Relaxed surfaces of Zn4Si10O23F2 (P1)

Miller indices refer to the conventional cell with roughly a = 16.6 Å, b = 5.0 Å, c = 6.7 Å, alpha = 90.0°, beta = 95.6°, gamma = 81.3°. A slab's termination, or an adsorbate's site, needn't be the most stable one. Unless it was free, the lattice is the bulk crystal's, which may come from another functional.

A (100) slab (2 F, 23 O, 10 Si and 4 Zn atoms), relaxed in r2SCAN with the first 13 atoms held:
39
Lattice="5.0325 0 0 0.0531 6.6438 0 0 0 28.6509" pbc="T T F"
O 2.605 2.497 11.806
Si 4.869 6.237 12.205
O 3.28 0.023 12.448
O 0.765 0.801 12.624
Si 2.303 1.26 12.793
O 0.152 4.923 13.102
O 2.536 1.735 14.309
Si 0.31 4.621 14.683
O 1.815 4.182 15.017
O 4.327 3.477 15.161
Si 2.812 2.948 15.328
F 5.038 5.973 15.443
O 2.581 2.41 16.818
O 2.773 2.966 6.978
O 2.769 0.232 7.124
Zn 4.552 3.263 7.336
O 0.539 1.63 7.438
Zn 4.554 0.01 7.527
Si 2.177 1.626 7.635
O 0.116 4.931 8.14
O 2.467 1.7 9.285
Si 0.346 4.607 9.72
O 1.877 4.2 9.987
O 4.38 3.362 10.058
Si 2.823 2.919 10.268
O 5.034 5.894 10.632
Si 2.753 1.769 18.273
O 1.761 0.491 18.431
O 4.273 1.215 18.43
F 5.02 5.308 18.422
Si 0.295 0.118 18.95
O 2.437 2.884 19.372
O 0.233 6.636 20.572
Si 2.247 3.187 20.994
Zn 4.663 4.867 21.083
O 0.619 3.241 21.26
O 2.852 4.636 21.3
Zn 4.624 1.626 21.404
O 2.862 1.944 21.809

A (20-1) slab (4 F, 46 O, 20 Si and 8 Zn atoms), relaxed in r2SCAN with the first 38 atoms held:
78
Lattice="5.0325 0 0 2.2918 19.9915 0 0 0 27.7527" pbc="T T F"
Si 2.075 15.261 11.483
Si 2.567 18.245 11.599
O 5.572 14.816 11.696
O 2.73 1.405 11.775
Zn 4.646 1.115 11.99
O 4.828 12.31 12.034
O 2.29 16.737 12.103
O 3.057 14.226 12.233
O 2.444 4.483 12.415
Si 5.104 10.779 12.444
Si 4.594 13.824 12.513
F 2.552 7.03 12.716
O 2.289 19.331 12.767
O 1.586 10.613 12.973
Zn 2.139 2.684 13.137
O 5.249 2.416 13.319
Si 2.714 5.662 13.491
O 4.107 10.327 13.633
O 4.204 5.593 14.087
O 4.896 13.925 14.092
Si 2.602 10.35 14.184
O 1.688 5.573 14.729
Zn 6.992 19.236 14.682
O 3.057 2.176 14.79
Si 4.682 2.307 14.843
O 4.901 16.47 14.836
F 2.298 8.952 14.856
O 5.073 19.143 15.067
Si 5.241 5.222 15.269
O 2.444 11.473 15.338
Si 5.141 14.936 15.316
O 0.256 0.966 15.537
O 5.149 3.645 15.637
Si 4.476 17.778 15.713
O 6.675 14.796 15.798
O 2.857 17.909 15.805
Zn 2.172 0.855 15.94
O 4.151 14.553 16.532
O 2.674 8.242 7.131
F 2.384 10.851 7.279
Zn 1.907 6.713 7.702
O 5.29 5.916 7.816
Si 2.731 9.526 8.057
O 4.214 9.75 8.677
O 4.775 17.401 8.865
O 3.002 5.878 9.221
Si 4.616 6.107 9.247
O 1.706 9.428 9.336
O 2.505 0.171 9.425
O 2.69 2.909 9.622
Zn 4.547 3.199 9.745
Si 5.216 9.129 9.762
Si 5.055 18.576 9.867
O 5.004 7.525 9.952
Si 2.127 1.501 10.248
O 5.204 4.89 10.241
O 0.507 1.708 10.373
O 6.62 18.61 10.387
Zn 2.102 4.743 10.461
O 4.904 9.83 11.185
O 4.122 18.371 11.22
O 5.258 5.969 16.686
O 5.169 8.523 16.925
Si 2.487 11.501 16.976
Si 2.624 14.503 17.091
O 4.02 11.032 17.167
O 5.094 17.723 17.195
Zn 6.827 17.11 17.347
O 2.302 12.981 17.551
Si 5.656 7.168 17.688
Si 4.96 9.904 17.768
O 1.425 10.556 17.794
O 2.163 7.402 18.202
O 2.402 15.607 18.201
O 4.67 6.877 18.958
O 4.074 9.35 19.051
Si 3.4 7.858 19.194
F 2.852 7.728 20.656
